Relaxed structures: Na3H2At

In Na3H2At, a fraction x of the Na atoms was replaced by Li. Every composition used one cell of 12 atoms with 6 of these sites, and the atoms and the lattice relaxed.

Na2LiH2At (I4/mmm), relaxed in r2SCAN (our DFT code):
{"group": "I4/mmm", "cell": {"a": 4.511, "c": 11.002}, "sites": [["At", "2b", 0, 0, 0.5], ["H", "4e", 0, 0, 0.1748], ["Li", "2a", 0, 0, 0], ["Na", "4d", 0, 0.5, 0.25]]}

Na2LiH2At (I4/mmm), relaxed in PBEsol (our DFT code):
{"group": "I4/mmm", "cell": {"a": 4.464, "c": 10.94}, "sites": [["At", "2b", 0, 0, 0.5], ["H", "4e", 0, 0, 0.1751], ["Li", "2a", 0, 0, 0], ["Na", "4d", 0, 0.5, 0.25]]}

Na3Li3H4At2 (C222), relaxed in PBEsol (our DFT code):
{"group": "C222", "cell": {"a": 6.154, "b": 10.9, "c": 6.165}, "sites": [["At", "4k", 0.25, 0.25, 0.2381], ["H", "8l", 0.2332, 0.4289, 0.7276], ["Li", "2c", 0, 0.5, 0.5], ["Li", "4k", 0.25, 0.25, 0.7319], ["Na", "2a", 0, 0, 0], ["Na", "2b", 0, 0.5, 0], ["Na", "2d", 0, 0, 0.5]]}

Na3Li3H4At2 (C222), relaxed in r2SCAN+D3(BJ) (VASP):
{"group": "C222", "cell": {"a": 6.137, "b": 10.885, "c": 6.145}, "sites": [["At", "4k", 0.25, 0.25, 0.2383], ["H", "8l", 0.2344, 0.4291, 0.7288], ["Li", "2c", 0, 0.5, 0.5], ["Li", "4k", 0.25, 0.25, 0.732], ["Na", "2a", 0, 0, 0], ["Na", "2b", 0, 0.5, 0], ["Na", "2d", 0, 0, 0.5]]}

NaLi5H4At2 (C222), relaxed in PBEsol (our DFT code):
{"group": "C222", "cell": {"a": 5.85, "b": 10.825, "c": 5.863}, "sites": [["At", "4k", 0.25, 0.25, 0.24], ["H", "8l", 0.2368, 0.0624, 0.7291], ["Li", "2a", 0, 0, 0], ["Li", "2c", 0, 0.5, 0.5], ["Li", "2d", 0, 0, 0.5], ["Li", "4k", 0.25, 0.25, 0.7342], ["Na", "2b", 0, 0.5, 0]]}

Li3H2At (I4/mmm), relaxed in r2SCAN (our DFT code):
{"group": "I4/mmm", "cell": {"a": 4.078, "c": 11.124}, "sites": [["At", "2b", 0, 0, 0.5], ["H", "4e", 0, 0, 0.1942], ["Li", "2a", 0, 0, 0], ["Li", "4d", 0, 0.5, 0.25]]}

Li3H2At (I4/mmm), relaxed in PBEsol (our DFT code):
{"group": "I4/mmm", "cell": {"a": 4.038, "c": 10.77}, "sites": [["At", "2b", 0, 0, 0.5], ["H", "4e", 0, 0, 0.1925], ["Li", "2a", 0, 0, 0], ["Li", "4d", 0, 0.5, 0.25]]}

Li3H2At (I4/mmm), relaxed in r2SCAN+D3(BJ) (VASP):
{"group": "I4/mmm", "cell": {"a": 4.04, "c": 10.871}, "sites": [["At", "2b", 0, 0, 0.5], ["H", "4e", 0, 0, 0.193], ["Li", "2a", 0, 0, 0], ["Li", "4d", 0, 0.5, 0.25]]}
